Relaxed structures: WS2 on In2Se3-oct

In the stack, the two sheets are strained by up to about 3% to share a cell.

The stack (In8S14Se12W7), relaxed in r2SCAN+rVV10:
41
Lattice="8.2325 0 0 -4.1162 7.1296 0 0 0 27.2562" pbc="T T F"
Se 0 0 7.045
Se -2.058 3.565 7.043
Se 2.058 3.565 7.044
Se -0.001 7.128 7.043
In 0 2.377 8.237
In 4.117 2.376 8.236
In -2.058 5.94 8.236
In 2.058 5.942 8.238
Se 0 2.376 10.758
Se 4.117 2.376 10.755
Se -2.059 5.939 10.758
Se 2.057 5.943 10.759
In 2.056 1.186 12.417
In 6.174 1.185 12.422
In -0.004 4.752 12.422
In 4.122 4.757 12.419
Se 0.002 0.002 13.709
Se 4.104 0.003 13.701
Se 2.068 3.567 13.687
Se 6.173 3.555 13.705
S 2.075 0.511 17.099
S -0.868 1.531 17.104
S 4.424 2.546 17.102
S 1.48 3.566 17.123
S -1.45 4.59 17.113
S 3.835 5.596 17.104
S 0.905 6.616 17.113
W 0.31 0.169 18.686
W 5.602 1.189 18.691
W 2.661 2.206 18.693
W -0.281 3.226 18.699
W 5.015 4.244 18.69
W 2.076 5.261 18.701
W -0.864 6.285 18.694
S 2.071 0.51 20.275
S -0.866 1.523 20.276
S 4.427 2.547 20.275
S 1.485 3.562 20.284
S -1.456 4.589 20.28
S 3.844 5.603 20.277
S 0.899 6.624 20.282
